Relaxed point defects in K3Cu3Nb2Se8 (C2/c)

Each is one defect in a periodic cell, named by the atoms that it adds and removes. Nearby atoms may have rearranged, and its site needn't be the most stable one. Unless it was free, the lattice is the bulk crystal's, which may come from another functional.

One interstitial H atom (Cu12HK12Nb8Se32, charge +1), loosely relaxed in r2SCAN+rVV10:
65
Lattice="0 11.3429 0 12.022 -2.8357 -0.1318 -4.2733 2.8357 -12.5358" pbc="T T T"
H 7.733 2.887 -12
K -0.423 5.498 -11.523
K -0.456 11.187 -11.49
Se 1.757 2.694 -11.327
Se 1.704 8.394 -11.267
Se 4.538 5.574 -11.142
Se 4.574 11.189 -11.112
Se 7.149 2.563 -10.651
Se 7.356 8.439 -10.737
Se -1.96 8.309 -10.314
Se -1.821 2.717 -10.207
Nb 2.985 4.15 -9.88
Cu 3.09 1.321 -9.849
Cu 3.047 6.995 -9.824
Nb 2.996 9.825 -9.837
Cu 5.778 4.286 -9.545
Cu 5.822 9.867 -9.491
Cu 8.636 1.265 -9.161
Cu 8.549 6.946 -9.222
Nb 8.647 9.778 -9.151
Nb 8.586 4.106 -9.148
Se 1.449 5.568 -8.66
Se 1.484 11.293 -8.634
Se 4.291 2.801 -8.3
Se 4.261 8.445 -8.258
Se 7.094 -0.146 -7.897
Se 7.053 5.527 -7.924
Se -2.168 5.551 -7.558
Se -2.136 11.141 -7.597
K 0.144 8.386 -7.413
K 0.111 2.696 -7.28
K 3.838 0.022 -6.324
K 3.799 5.672 -6.311
K 7.603 2.973 -5.247
Se 9.886 5.806 -5.16
K 7.655 8.645 -5.25
Se 9.853 0.118 -5.027
Se 0.667 5.757 -4.753
Se 0.682 11.526 -4.718
Se 3.414 2.911 -4.364
Se 3.442 8.583 -4.404
Se 6.222 0.098 -4.062
Se 6.234 5.764 -4.066
Nb -0.907 7.198 -3.557
Cu -0.831 10.03 -3.537
Nb -0.903 1.527 -3.442
Cu -0.853 4.355 -3.435
Cu 1.91 7.135 -3.176
Cu 1.901 1.5 -3.07
Nb 4.722 1.538 -2.816
Cu 4.653 4.369 -2.841
Nb 4.723 7.209 -2.835
Cu 4.652 10.036 -2.845
Se 9.567 2.961 -2.456
Se 9.61 8.558 -2.405
Se 0.362 8.568 -1.979
Se 0.349 2.923 -1.822
Se 3.164 5.819 -1.554
Se 3.185 0.138 -1.522
Se 6.014 2.98 -1.401
Se 6.005 8.642 -1.401
K 8.183 0.141 -1.27
K 8.158 5.798 -1.201
K 11.963 2.985 -0.203
K 0.057 11.187 -0.046

One interstitial H atom (Cu12HK12Nb8Se32, charge -1), loosely relaxed in r2SCAN+rVV10:
65
Lattice="0 11.3429 0 12.022 -2.8357 -0.1318 -4.2733 2.8357 -12.5358" pbc="T T T"
K -0.492 5.524 -11.475
K -0.481 11.24 -11.532
Se 1.775 2.687 -11.312
Se 1.739 8.401 -11.267
Se 4.601 5.556 -11.112
Se 4.578 11.198 -11.105
Se 7.39 2.779 -10.733
Se 7.391 8.452 -10.734
Se -1.835 2.751 -10.183
Se -1.852 8.429 -10.212
Nb 3.021 4.14 -9.885
Cu 3.077 1.309 -9.828
Cu 3.084 6.989 -9.828
Nb 3.01 9.823 -9.827
Cu 5.829 4.204 -9.507
Cu 5.825 9.859 -9.501
Cu 8.57 1.321 -9.153
Cu 8.568 6.993 -9.156
Nb 8.635 4.153 -9.135
Nb 8.638 9.822 -9.129
Se 1.476 5.569 -8.67
Se 1.468 11.267 -8.637
Se 4.282 2.777 -8.291
Se 4.274 8.443 -8.251
Se 7.056 -0.131 -7.898
Se 7.056 5.545 -7.895
Se -2.16 5.553 -7.527
Se -2.153 11.216 -7.528
K 0.123 8.371 -7.383
K 0.163 2.72 -7.334
K 3.842 0.074 -6.29
K 3.826 5.594 -6.313
K 7.545 2.919 -5.252
K 7.629 8.68 -5.218
Se 9.893 0.111 -5.1
Se 9.867 5.807 -5.122
Se 0.673 5.811 -4.796
Se 0.711 11.483 -4.784
Se 3.538 2.859 -4.475
Se 3.465 8.56 -4.433
Se 6.228 0.08 -4.13
Se 6.25 5.744 -4.075
Nb -0.843 1.531 -3.517
Cu -0.816 4.357 -3.51
Nb -0.894 7.204 -3.542
Cu -0.816 10.032 -3.534
Cu 2.02 1.488 -3.197
Cu 1.917 7.151 -3.187
Cu 4.656 4.293 -2.875
Nb 4.727 7.175 -2.852
Cu 4.661 10.005 -2.87
Nb 4.828 1.461 -2.602
Se 9.616 2.93 -2.445
Se 9.658 8.601 -2.419
Se 0.429 2.922 -1.968
Se 0.372 8.575 -1.96
Se 3.153 5.791 -1.6
Se 3.073 0.078 -1.546
H 5.777 0.413 -1.467
Se 6.005 8.6 -1.41
K 8.186 0.138 -1.316
Se 6.01 3.132 -1.289
K 8.19 5.813 -1.222
K 0.049 0.012 -0.004
K 0.024 5.669 -0.019
